Relaxed surfaces of SrGeO3 (Pm-3m)

Miller indices refer to the conventional cell with roughly a = 3.9 Å. A slab's termination, or an adsorbate's site, needn't be the most stable one. Unless it was free, the lattice is the bulk crystal's, which may come from another functional.

A (310) slab (18 Ge, 54 O and 18 Sr atoms), relaxed in r2SCAN with the first 34 atoms held:
90
Lattice="7.6058 0 0 0 12.0258 0 0 0 26.2232" pbc="T T F"
O 1.901 5.412 11.308
O 5.704 5.412 11.308
O 1.901 11.425 11.308
O 5.704 11.425 11.308
O 0 3.608 11.909
Ge 1.901 3.608 11.909
O 3.803 3.608 11.909
Ge 5.704 3.608 11.909
Sr 0 9.621 11.909
Sr 3.803 9.621 11.909
O 1.901 1.804 12.51
O 5.704 1.804 12.51
O 1.901 7.817 12.51
O 5.704 7.817 12.51
O 0 0 13.112
Ge 1.901 0 13.112
O 3.803 0 13.112
Ge 5.704 0 13.112
Sr 0 6.013 13.112
Sr 3.803 6.013 13.112
O 1.901 4.209 13.713
O 5.704 4.209 13.713
O 1.901 10.222 13.713
O 5.704 10.222 13.713
Sr 0 2.405 14.314
Sr 3.803 2.405 14.314
O 0 8.418 14.314
Ge 1.901 8.418 14.314
O 3.803 8.418 14.314
Ge 5.704 8.418 14.314
O 1.901 0.601 14.915
O 5.704 0.601 14.915
O 1.901 6.614 14.915
O 5.704 6.614 14.915
O 4.948 3.284 7.497
O 2.079 3.75 7.597
O 1.915 9.98 7.734
Ge 5.813 2.224 8.445
O 7.554 2.229 8.391
Ge 1.707 2.323 8.406
Sr 0.147 8.445 8.377
Sr 3.711 8.446 8.41
O 5.391 0.545 8.771
O 2.222 0.692 8.77
O 5.72 6.613 8.871
O 1.908 6.677 8.929
Sr 3.789 4.81 9.142
Ge 1.932 10.867 9.253
Sr 0.091 4.907 9.382
O 7.585 11.037 9.412
O 3.819 10.713 9.56
Ge 5.706 10.958 9.57
O 5.801 9.167 9.66
O 1.938 2.961 10.137
O 5.649 2.969 10.115
O 1.827 9.041 10.185
Ge 5.704 7.096 10.632
Ge 1.911 7.229 10.69
O 7.561 7.241 10.704
O 3.855 7.329 10.69
Sr 0.056 1.164 10.817
Sr 3.751 1.161 10.779
Sr 3.859 10.862 15.406
Sr 7.554 10.865 15.444
O 0.052 4.697 15.533
O 3.758 4.785 15.519
Ge 5.713 4.796 15.534
Ge 1.901 4.93 15.591
O 5.63 2.985 16.038
O 1.846 9.057 16.108
O 5.741 9.065 16.086
O 1.998 2.858 16.564
Ge 1.903 1.068 16.653
O 0.017 1.313 16.663
O 3.782 0.989 16.812
Sr 3.894 7.119 16.841
Ge 5.735 1.158 16.97
Sr 7.592 7.216 17.082
O 5.711 5.349 17.294
O 1.917 5.413 17.352
O 6.025 11.334 17.453
O 1.588 11.48 17.452
Sr 3.95 3.581 17.846
Sr 7.514 3.58 17.813
Ge 5.51 9.703 17.818
Ge 2.01 9.801 17.778
O 3.751 9.797 17.832
O 5.718 2.045 18.489
O 5.882 8.275 18.626
O 1.145 8.742 18.727
